Relaxed structures: P6222 NbGe2(10-11) on P6222 TaGe2(10-11)

1 cell of NbGe2(10-11) on 1 of TaGe2(10-11), with [1-210] along [1-210]; the film is strained by −0.2% and −0.4% in the plane and +0.3% along its normal. The learned potential PET-MAD placed the film on the substrate, for up to three pairs of terminations. DFT then relaxed up to 6 Å on each side of the interface, with the rest of the substrate held and the rest of the film rigid, and the same atoms of each slab alone.

The interface (48 Ge, 12 Nb and 12 Ta atoms), relaxed in r2SCAN+rVV10:
72
Lattice="4.9481 0 0 -2.474 7.9797 0 0 0 43.2" pbc="T T F"
Ge -1.303 4.663 7.495
Ge -1.243 7.358 7.482
Ge 0.067 2.162 7.999
Ge 1.235 5.271 8.45
Ta 1.232 7.903 8.715
Ta 2.476 2.974 9.267
Ge 1.242 0.683 9.815
Ta -1.224 6.014 9.961
Ge 0.053 3.718 10.335
Ge 3.761 1.452 11.048
Ge 1.27 6.74 11.048
Ge 2.47 4.472 11.644
Ge -1.254 7.553 12.242
Ta 1.244 2.233 12.279
Ta 0 5.27 12.858
Ta 3.711 0.334 13.46
Ge 3.688 3.001 13.471
Ge 2.474 6.023 14.04
Ge 1.26 1.108 14.676
Ge 1.26 3.754 14.654
Ge 0 6.818 15.29
Ge 3.69 1.858 15.852
Ta -1.242 4.526 15.872
Ta 2.47 7.565 16.459
Ta 1.237 2.628 17.069
Ge 1.211 5.296 17.085
Ge 2.474 0.344 17.647
Ge 3.742 3.412 18.282
Ge -1.215 6.06 18.26
Ge -0.003 1.14 18.902
Ge 1.213 4.159 19.473
Ta 1.235 6.824 19.469
Ta 2.474 1.89 20.064
Ta -1.241 4.928 20.663
Ge -1.264 7.596 20.695
Ge -0.002 2.643 21.259
Ge 3.729 0.379 21.875
Ge 1.263 5.715 21.895
Ge 2.474 3.439 22.515
Nb 1.238 1.142 23.076
Ge -1.264 6.456 23.084
Nb -0.004 4.183 23.677
Ge 3.683 1.911 24.309
Nb 1.236 7.224 24.291
Ge 2.47 4.93 24.875
Ge 1.262 0.017 25.51
Ge 1.254 2.664 25.494
Ge -0.002 5.727 26.135
Ge 3.685 0.767 26.704
Nb 3.704 3.433 26.71
Nb 2.474 6.472 27.313
Nb 1.232 1.532 27.918
Ge 1.209 4.2 27.933
Ge 0.004 7.224 28.503
Ge 3.734 2.306 29.145
Ge -1.214 4.954 29.122
Ge -0.002 0.035 29.765
Ge 1.21 3.053 30.33
Nb 1.234 5.717 30.344
Nb 2.465 0.787 30.921
Nb 3.702 3.814 31.533
Ge -1.275 6.48 31.626
Ge 0.001 1.562 32.14
Ge 1.232 4.611 32.748
Ge 1.239 7.279 32.718
Ge 2.485 2.381 33.559
Nb 1.248 0.056 33.904
Ge -1.24 5.455 34.328
Nb -0.009 3.121 34.529
Nb 1.228 6.169 35.018
Ge 3.876 0.778 35.204
Ge 2.416 3.86 35.762

The slab of P6222 TaGe2(10-11) alone (24 Ge and 12 Ta atoms), relaxed in r2SCAN+rVV10:
36
Lattice="4.9481 0 0 -2.474 7.9797 0 0 0 26.88" pbc="T T F"
Ge -1.243 7.358 6.541
Ge -1.303 4.663 6.554
Ge 0.067 2.162 7.058
Ge 1.235 5.271 7.509
Ta 1.232 7.903 7.774
Ta 2.476 2.974 8.326
Ge 1.242 0.683 8.874
Ta -1.224 6.014 9.02
Ge 0.053 3.718 9.394
Ge 3.761 1.452 10.107
Ge 1.27 6.74 10.107
Ge 2.47 4.472 10.704
Ta 1.244 2.233 11.338
Ge -1.254 7.553 11.301
Ta 0 5.27 11.917
Ta 3.711 0.334 12.519
Ge 3.688 3.001 12.53
Ge 2.474 6.023 13.1
Ge 1.26 1.108 13.735
Ge 1.26 3.754 13.713
Ge 0 6.818 14.349
Ge 3.696 1.862 14.935
Ta -1.259 4.527 14.895
Ta 2.448 7.554 15.483
Ta 1.238 2.609 16.203
Ge 1.195 5.266 16.202
Ge 2.478 0.337 16.705
Ge 3.757 3.425 17.318
Ge -1.23 6.089 17.262
Ge -0.042 1.15 18.216
Ta 1.262 6.8 18.447
Ge 1.142 4.209 18.909
Ta 2.416 1.938 19.011
Ta -1.311 4.975 19.559
Ge -1.024 7.541 19.84
Ge -0.201 2.635 20.414

The strained slab of P6222 NbGe2(10-11) alone (24 Ge and 12 Nb atoms), relaxed in r2SCAN+rVV10:
36
Lattice="4.9481 0 0 -2.474 7.9797 0 0 0 28" pbc="T T F"
Ge 3.702 0.612 7.039
Ge 0.932 6.045 7.045
Ge 2.434 3.445 7.648
Ge -1.268 6.486 8.232
Nb 1.23 1.096 8.298
Nb -0.014 4.192 8.862
Ge 3.701 1.9 9.384
Nb 1.273 7.222 9.577
Ge 2.482 4.907 9.966
Ge 1.26 2.654 10.658
Ge -1.2 7.975 10.691
Ge -0.013 5.708 11.308
Ge 3.678 0.785 11.871
Nb 3.688 3.445 11.905
Nb 2.466 6.477 12.504
Nb 1.225 1.538 13.108
Ge 1.201 4.206 13.124
Ge -0.003 7.23 13.693
Ge 3.727 2.312 14.336
Ge -1.222 4.96 14.313
Ge -0.009 0.04 14.956
Ge 1.202 3.058 15.52
Nb 1.227 5.723 15.535
Nb 2.458 0.793 16.111
Nb 3.695 3.819 16.724
Ge -1.282 6.486 16.816
Ge -0.007 1.567 17.331
Ge 1.224 4.617 17.939
Ge 1.232 7.284 17.909
Ge 2.478 2.387 18.75
Nb 1.24 0.062 19.095
Ge -1.248 5.46 19.518
Nb -0.016 3.127 19.72
Nb 1.221 6.175 20.209
Ge 3.869 0.783 20.395
Ge 2.408 3.866 20.952

The interface (48 Ge, 12 Nb and 12 Ta atoms), relaxed in r2SCAN+rVV10:
72
Lattice="4.9481 0 0 -2.474 7.9797 0 0 0 43.2" pbc="T T F"
Ge -1.25 7.737 7.288
Ge -0.004 2.271 7.738
Ge 1.498 5.266 8.232
Ta 1.207 7.855 8.434
Ta 2.479 2.94 8.989
Ge 1.208 0.738 9.624
Ta -1.204 6.052 9.644
Ge 0.045 3.764 9.98
Ge 3.765 1.455 10.768
Ge 1.261 6.753 10.785
Ge 2.485 4.499 11.368
Ta 1.232 2.253 11.971
Ge -1.26 7.544 11.975
Ta -0.001 5.268 12.59
Ta 3.711 0.334 13.173
Ge 3.688 3.001 13.184
Ge 2.474 6.023 13.754
Ge 1.26 1.108 14.389
Ge 1.26 3.754 14.367
Ge 0 6.818 15.003
Ge 3.688 1.861 15.572
Ta -1.237 4.528 15.583
Ta 2.473 7.567 16.175
Ta 1.235 2.621 16.777
Ge 1.215 5.291 16.793
Ge 2.472 0.341 17.363
Ge 3.743 3.412 17.996
Ge -1.216 6.061 17.975
Ge -0.001 1.141 18.619
Ge 1.213 4.159 19.187
Ta 1.24 6.821 19.177
Ta 2.474 1.886 19.778
Ta -1.238 4.927 20.381
Ge -1.264 7.591 20.406
Ge -0.002 2.639 20.972
Ge 3.729 0.375 21.587
Ge 1.261 5.71 21.606
Ge 2.474 3.437 22.227
Nb 1.238 1.139 22.789
Ge -1.264 6.455 22.798
Nb -0.003 4.183 23.391
Ge 3.681 1.907 24.022
Nb 1.232 7.219 24.002
Ge 2.469 4.925 24.586
Ge 1.258 0.014 25.222
Ge 1.253 2.659 25.206
Ge -0.005 5.725 25.846
Ge 3.682 0.763 26.417
Nb 3.704 3.428 26.426
Nb 2.473 6.471 27.024
Nb 1.228 1.528 27.628
Ge 1.204 4.196 27.644
Ge 0 7.22 28.213
Ge -1.218 4.95 28.833
Ge 3.73 2.302 28.856
Ge -0.006 0.031 29.476
Ge 1.206 3.049 30.04
Nb 1.23 5.713 30.055
Nb 2.467 0.78 30.635
Nb 3.696 3.803 31.256
Ge -1.273 6.498 31.251
Ge 0.004 1.551 31.875
Ge 1.28 4.584 32.488
Ge 1.253 7.272 32.462
Ge 2.505 2.283 33.249
Ge -1.254 5.317 33.586
Nb -1.215 7.967 33.595
Nb -0.005 3.097 34.29
Nb 1.226 6.154 34.822
Ge 3.971 0.754 35.006
Ge 2.479 3.748 35.51
Ge -1.235 6.181 35.953

The slab of P6222 TaGe2(10-11) alone (24 Ge and 12 Ta atoms), relaxed in r2SCAN+rVV10:
36
Lattice="4.9481 0 0 -2.474 7.9797 0 0 0 28" pbc="T T F"
Ge -1.25 7.737 6.901
Ge -0.004 2.271 7.351
Ge 1.498 5.266 7.845
Ta 1.207 7.855 8.047
Ta 2.479 2.94 8.603
Ge 1.208 0.738 9.237
Ta -1.204 6.052 9.257
Ge 0.045 3.764 9.593
Ge 3.765 1.455 10.381
Ge 1.261 6.753 10.398
Ge 2.485 4.499 10.981
Ta 1.232 2.253 11.584
Ge -1.26 7.544 11.588
Ta -0.001 5.268 12.203
Ta 3.711 0.334 12.786
Ge 3.688 3.001 12.797
Ge 2.474 6.023 13.367
Ge 1.26 1.108 14.002
Ge 1.26 3.754 13.98
Ge 0 6.818 14.616
Ge 3.688 1.861 15.185
Ta -1.237 4.528 15.196
Ta 2.477 7.57 15.791
Ta 1.215 2.598 16.413
Ge 1.229 5.288 16.398
Ge 2.495 0.356 16.999
Ge 3.764 3.409 17.628
Ge -1.189 6.088 17.603
Ge 0.019 1.098 18.398
Ta 1.308 6.789 18.711
Ge 1.156 4.11 18.794
Ta 2.462 1.918 19.368
Ta -1.351 5.005 19.965
Ge -0.901 7.553 20.184
Ge -0.035 2.589 20.66
Ge 1.126 5.131 21.133

The strained slab of P6222 NbGe2(10-11) alone (24 Ge and 12 Nb atoms), relaxed in r2SCAN+rVV10:
36
Lattice="4.9481 0 0 -2.474 7.9797 0 0 0 28" pbc="T T F"
Ge 3.583 1.064 6.838
Ge 2.43 3.521 7.346
Ge -1.007 6.497 7.851
Nb 1.111 1.101 8.001
Nb -0.013 4.156 8.601
Ge 3.628 1.952 9.204
Nb 1.277 7.249 9.209
Ge 2.472 4.961 9.611
Ge 1.268 2.656 10.354
Ge -1.207 7.962 10.373
Ge 0.01 5.722 10.985
Ge 3.688 0.766 11.58
Nb 3.684 3.461 11.566
Nb 2.468 6.467 12.186
Nb 1.225 1.528 12.784
Ge 1.202 4.196 12.8
Ge -0.003 7.22 13.369
Ge 3.728 2.301 14.012
Ge -1.221 4.949 13.989
Ge -0.009 0.03 14.632
Ge 1.203 3.048 15.196
Nb 1.228 5.713 15.211
Nb 2.464 0.779 15.791
Nb 3.694 3.802 16.412
Ge -1.276 6.497 16.407
Ge 0.002 1.55 17.031
Ge 1.278 4.583 17.644
Ge 1.25 7.271 17.618
Ge 2.502 2.282 18.405
Ge -1.257 5.317 18.742
Nb -1.218 7.966 18.752
Nb -0.007 3.096 19.446
Nb 1.223 6.153 19.978
Ge 3.968 0.753 20.162
Ge 2.477 3.747 20.666
Ge -1.238 6.181 21.109

The interface (48 Ge, 12 Nb and 12 Ta atoms), relaxed in r2SCAN+rVV10:
72
Lattice="4.9481 0 0 -2.474 7.9797 0 0 0 43.2" pbc="T T F"
Ge -0.137 2.173 7.447
Ge 1.421 5.271 8.022
Ta 1.197 7.848 8.242
Ta 2.453 2.926 8.706
Ge 1.208 0.606 8.893
Ta -1.218 5.999 9.322
Ge 0.008 3.683 9.637
Ge 3.716 1.443 10.47
Ge 1.241 6.75 10.518
Ge 2.477 4.498 11.075
Ta 1.23 2.239 11.639
Ge -1.268 7.559 11.588
Ta -0.006 5.262 12.271
Ta 3.711 0.334 12.852
Ge 3.688 3.001 12.864
Ge 2.474 6.023 13.433
Ge 1.26 3.754 14.046
Ge 1.26 1.108 14.069
Ge 0 6.818 14.682
Ge 3.688 1.861 15.251
Ta -1.237 4.528 15.262
Ta 2.474 7.571 15.865
Ta 1.235 2.622 16.462
Ge 1.214 5.293 16.472
Ge 2.471 0.342 17.042
Ge 3.74 3.409 17.676
Ge -1.214 6.061 17.655
Ge -0.001 1.139 18.3
Ge 1.213 4.161 18.868
Ta 1.24 6.82 18.855
Ta 2.471 1.887 19.457
Ta -1.237 4.927 20.062
Ge -1.263 7.592 20.087
Ge 0 2.64 20.651
Ge 3.73 0.377 21.268
Ge 1.263 5.71 21.288
Ge 2.474 3.436 21.906
Nb 1.239 1.14 22.472
Ge -1.262 6.454 22.479
Nb -0.003 4.182 23.069
Ge 3.681 1.909 23.702
Nb 1.232 7.22 23.679
Ge 2.47 4.927 24.269
Ge 1.26 0.015 24.903
Ge 1.254 2.66 24.884
Ge -0.001 5.725 25.528
Ge 3.684 0.761 26.095
Nb 3.705 3.428 26.106
Nb 2.472 6.47 26.703
Nb 1.228 1.53 27.301
Ge 1.209 4.198 27.326
Ge 0 7.221 27.892
Ge 3.731 2.303 28.535
Ge -1.218 4.951 28.512
Ge -0.005 0.031 29.155
Ge 1.206 3.049 29.719
Nb 1.231 5.714 29.734
Nb 2.47 0.778 30.338
Nb 3.706 3.815 30.927
Ge -1.269 6.484 30.958
Ge -0.006 1.562 31.552
Ge 1.267 7.263 32.149
Ge 1.27 4.59 32.17
Ge 2.496 2.338 32.881
Nb 1.253 0.022 33.263
Ge -1.224 5.366 33.397
Nb -0.002 3.061 33.974
Nb 1.252 6.119 34.516
Ge 3.691 0.748 34.619
Ge 2.574 3.9 35.228
Ge 0.964 1.308 35.793
Ge -1.212 6.649 35.761

The slab of P6222 TaGe2(10-11) alone (24 Ge and 12 Ta atoms), relaxed in r2SCAN+rVV10:
36
Lattice="4.9481 0 0 -2.474 7.9797 0 0 0 26.88" pbc="T T F"
Ge -0.137 2.173 6.542
Ge 1.421 5.271 7.118
Ta 1.197 7.848 7.337
Ta 2.453 2.926 7.802
Ge 1.208 0.606 7.988
Ta -1.218 5.999 8.417
Ge 0.008 3.683 8.732
Ge 3.716 1.443 9.565
Ge 1.241 6.75 9.614
Ge 2.477 4.498 10.17
Ta 1.23 2.239 10.735
Ge -1.268 7.559 10.684
Ta -0.006 5.262 11.366
Ta 3.711 0.334 11.948
Ge 3.688 3.001 11.959
Ge 2.474 6.023 12.528
Ge 1.26 3.754 13.142
Ge 1.26 1.108 13.164
Ge 0 6.818 13.778
Ge 3.688 1.861 14.347
Ta -1.237 4.528 14.358
Ta 2.474 7.571 14.96
Ta 1.236 2.623 15.565
Ge 1.218 5.287 15.595
Ge 2.471 0.37 16.165
Ge 3.774 3.417 16.805
Ge -1.19 6.09 16.773
Ge 0.036 1.149 17.529
Ta 1.275 6.842 17.864
Ge 1.245 4.178 18.078
Ta 2.459 1.881 18.567
Ta -1.238 4.959 19.116
Ge -1.187 7.542 19.322
Ge -0.041 2.637 19.847
Ge 3.597 0.144 20.384
Ge 1.249 5.537 20.397

The strained slab of P6222 NbGe2(10-11) alone (24 Ge and 12 Nb atoms), relaxed in r2SCAN+rVV10:
36
Lattice="4.9481 0 0 -2.474 7.9797 0 0 0 28" pbc="T T F"
Ge 2.327 3.483 7.062
Ge -1.076 6.503 7.618
Nb 1.174 1.104 7.78
Nb -0.042 4.148 8.341
Ge 3.635 1.858 8.515
Nb 1.255 7.241 8.918
Ge 2.442 4.928 9.255
Ge 1.261 2.639 10.058
Ge -1.218 7.973 10.115
Ge 0.003 5.721 10.682
Ge 3.661 0.789 11.189
Nb 3.695 3.45 11.213
Nb 2.449 6.473 11.88
Nb 1.216 1.533 12.487
Ge 1.198 4.196 12.47
Ge -0.006 7.222 13.046
Ge 3.724 2.304 13.688
Ge -1.224 4.952 13.665
Ge 4.936 0.033 14.308
Ge 1.199 3.051 14.873
Nb 1.224 5.715 14.887
Nb 2.463 0.779 15.492
Nb 3.699 3.817 16.08
Ge -1.275 6.485 16.111
Ge -0.013 1.564 16.705
Ge 1.263 4.592 17.323
Ge 1.26 7.265 17.302
Ge 2.49 2.34 18.034
Nb 1.247 0.024 18.416
Ge -1.231 5.367 18.55
Nb -0.008 3.062 19.127
Nb 1.246 6.121 19.669
Ge 3.684 0.75 19.772
Ge 2.568 3.902 20.382
Ge 0.958 1.31 20.946
Ge -1.219 6.65 20.914
